Relaxed structures: Fm-3m LaBi(100) on P-4m2 Ga2AsP(100) [zincblende (110)]

6 cells of LaBi(100) on 6 of Ga2AsP(100), with [011] along [021]; the film is strained by +2.4% and −3.3% in the plane and +0.3% along its normal. The learned potential PET-MAD placed the film on the substrate, for up to three pairs of terminations. DFT then relaxed up to 6 Å on each side of the interface, with the rest of the substrate held and the rest of the film rigid, and the same atoms of each slab alone.

The strained slab of Fm-3m LaBi(100) alone (24 Bi and 24 La atoms), relaxed in r2SCAN+rVV10:
48
Lattice="7.8245 5.5611 0 -7.8245 11.1223 0 0 0 23.04" pbc="T T F"
Bi 0.68 2.459 6.497
Bi 4.592 5.239 6.497
Bi -1.928 6.166 6.497
Bi 1.984 8.947 6.497
Bi -4.536 9.874 6.497
Bi -0.624 12.654 6.497
La 1.332 5.703 6.657
La 5.245 8.483 6.657
La -1.276 9.41 6.657
La 2.636 12.191 6.657
La -3.884 13.117 6.657
La 0.028 15.898 6.657
La 0.682 2.454 9.856
La 4.595 5.235 9.856
Bi 1.335 5.699 9.897
La -1.926 6.162 9.856
Bi 5.247 8.479 9.897
La 1.987 8.942 9.856
Bi -1.274 9.406 9.897
La -4.534 9.869 9.856
Bi 2.639 12.187 9.897
La -0.622 12.65 9.856
Bi -3.882 13.113 9.897
Bi 0.03 15.894 9.897
Bi 0.684 2.449 13.158
Bi 4.596 5.23 13.158
La 1.337 5.695 13.216
Bi -1.924 6.157 13.158
La 5.249 8.476 13.216
Bi 1.988 8.937 13.158
La -1.271 9.403 13.216
Bi -4.532 9.864 13.158
La 2.641 12.183 13.216
Bi -0.62 12.645 13.158
La -3.879 13.11 13.216
La 0.033 15.891 13.216
La 0.683 2.456 16.373
La 4.595 5.237 16.373
La -1.926 6.164 16.373
La 1.987 8.944 16.373
La -4.534 9.871 16.373
La -0.622 12.652 16.373
Bi 1.337 5.699 16.511
Bi 5.249 8.48 16.511
Bi -1.271 9.407 16.511
Bi 2.641 12.187 16.511
Bi -3.88 13.114 16.511
Bi 0.033 15.895 16.511

The interface (36 As, 24 Bi, 72 Ga, 24 La and 36 P atoms), relaxed in r2SCAN+rVV10:
192
Lattice="7.8245 5.5611 0 -7.8245 11.1223 0 0 0 48" pbc="T T F"
P -1.956 2.947 6.871
P 1.956 2.947 6.871
P -5.868 8.508 6.871
P -1.956 8.508 6.871
P 1.956 8.508 6.871
P -1.956 14.069 6.871
Ga -0.001 1.808 7.412
Ga -3.914 7.369 7.412
Ga -0.001 7.369 7.412
Ga 3.911 7.369 7.412
Ga -3.914 12.93 7.412
Ga -0.001 12.93 7.412
Ga -1.951 4.116 8.938
Ga 1.962 4.116 8.938
Ga -5.863 9.678 8.938
Ga -1.951 9.678 8.938
Ga 1.962 9.678 8.938
Ga -1.951 15.239 8.938
As 0.005 5.553 8.982
As 3.917 5.553 8.982
As -3.907 11.114 8.982
As 0.005 11.114 8.982
As 3.917 11.114 8.982
As 0.005 16.675 8.982
P -1.955 2.796 10.939
P 1.958 2.796 10.939
P -5.867 8.357 10.939
P -1.955 8.357 10.939
P 1.958 8.357 10.939
P -1.955 13.918 10.939
Ga 0.002 1.444 10.953
Ga -3.911 7.005 10.953
Ga 0.002 7.005 10.953
Ga 3.914 7.005 10.953
Ga -3.91 12.566 10.953
Ga 0.002 12.566 10.953
As 0 0 12.9
Ga -1.956 4.122 12.9
Ga 1.956 4.122 12.9
As -3.912 5.561 12.9
As 0 5.561 12.9
As 3.912 5.561 12.9
Ga -5.868 9.683 12.9
Ga -1.956 9.683 12.9
Ga 1.956 9.683 12.9
As -3.912 11.122 12.9
As 0 11.122 12.9
Ga -1.956 15.244 12.9
Ga 0 1.439 14.856
P -1.956 2.781 14.856
P 1.956 2.781 14.856
Ga -3.912 7 14.856
Ga 0 7 14.856
Ga 3.912 7 14.856
P -5.868 8.342 14.856
P -1.956 8.342 14.856
P 1.956 8.342 14.856
Ga -3.912 12.561 14.856
Ga 0 12.561 14.856
P -1.956 13.903 14.856
As 0 0 16.812
Ga -1.956 4.122 16.812
Ga 1.956 4.122 16.812
As -3.912 5.561 16.812
As 0 5.561 16.812
As 3.912 5.561 16.812
Ga -5.868 9.683 16.812
Ga -1.956 9.683 16.812
Ga 1.956 9.683 16.812
As -3.912 11.122 16.812
As 0 11.122 16.812
Ga -1.956 15.244 16.812
Ga 0 1.439 18.768
P -1.956 2.781 18.768
P 1.956 2.781 18.768
Ga -3.912 7 18.768
Ga 0 7 18.768
Ga 3.912 7 18.768
P -5.868 8.342 18.768
P -1.956 8.342 18.768
P 1.956 8.342 18.768
Ga -3.912 12.561 18.768
Ga 0 12.561 18.768
P -1.956 13.903 18.768
As 0 0 20.724
Ga -1.956 4.122 20.724
Ga 1.956 4.122 20.724
As -3.912 5.561 20.724
As 0 5.561 20.724
As 3.912 5.561 20.724
Ga -5.868 9.683 20.724
Ga -1.956 9.683 20.724
Ga 1.956 9.683 20.724
As -3.912 11.122 20.724
As 0 11.122 20.724
Ga -1.956 15.244 20.724
Ga 0 1.439 22.681
P -1.956 2.781 22.681
P 1.956 2.781 22.681
Ga -3.912 7 22.681
Ga 0 7 22.681
Ga 3.912 7 22.681
P -5.868 8.342 22.681
P -1.956 8.342 22.681
P 1.956 8.342 22.681
Ga -3.912 12.561 22.681
Ga 0 12.561 22.681
P -1.956 13.903 22.681
Ga 1.948 4.154 24.583
As -0.004 5.561 24.633
As 3.93 5.559 24.646
Ga -5.868 9.691 24.65
Ga -1.951 9.686 24.617
Ga 1.932 9.73 24.598
As -3.902 11.122 24.608
As 3.92 11.088 24.606
As -0.001 0.004 24.677
Ga -1.933 4.095 24.666
As -0.018 11.169 24.707
Ga -1.939 15.239 24.655
P 1.958 2.772 26.483
Ga -3.941 6.97 26.533
P -1.983 8.295 26.486
P 1.95 8.329 26.487
Ga -3.894 12.598 26.518
Ga -0.003 7.004 26.578
Ga 3.903 7.017 26.592
P -5.856 8.349 26.622
Ga 0.018 1.429 26.657
P -1.934 2.778 26.689
Ga 0.018 12.576 26.747
P -1.938 13.937 26.668
Ga 1.955 4.024 28.43
Ga -1.914 4.395 28.467
Ga 2.054 9.556 28.452
As -3.773 11.244 28.451
Ga 5.643 4.265 28.559
As -3.947 5.661 28.566
As 3.776 5.778 28.646
Ga -2.124 9.427 28.568
Ga -5.601 9.705 28.555
As -0.034 10.884 28.597
As 0.012 5.813 28.667
As -7.752 11.032 28.728
La -1.282 7.833 30.99
Bi 0.63 1.337 31.109
La 5.168 7.054 31.091
Bi 1.998 7.915 31.103
Bi -4.608 8.617 31.115
La 1.412 4.627 31.179
Bi -0.636 11.394 31.224
Bi 4.686 3.788 31.282
La 2.66 10.986 31.283
La -3.916 11.831 31.306
La 0.056 14.656 31.277
Bi -1.946 4.561 31.392
Bi -1.27 8.055 34.436
La 0.682 1.107 34.514
La 4.626 3.899 34.532
Bi 1.374 4.34 34.515
La -1.903 4.811 34.532
Bi 5.248 7.115 34.479
La 2 7.619 34.451
La -4.511 8.536 34.484
La -0.593 11.282 34.535
Bi 0.057 14.546 34.538
Bi 2.663 10.867 34.57
Bi -3.857 11.762 34.562
Bi 0.702 1.1 37.788
Bi 4.614 3.88 37.788
La 1.354 4.345 37.845
Bi -1.907 4.807 37.788
La 5.267 7.126 37.845
Bi 2.006 7.588 37.788
La -1.254 8.053 37.845
Bi -4.515 8.514 37.788
La 2.659 10.833 37.845
Bi -0.603 11.295 37.788
La -3.862 11.76 37.845
La 0.05 14.541 37.845
La 0.7 1.107 41.002
La 4.612 3.887 41.002
La -1.908 4.814 41.002
La 2.004 7.595 41.002
La -4.516 8.521 41.002
La -0.604 11.302 41.002
Bi 1.354 4.35 41.141
Bi 5.266 7.13 41.141
Bi -1.254 8.057 41.141
Bi 2.658 10.838 41.141
Bi -3.862 11.765 41.141
Bi 0.05 14.545 41.141
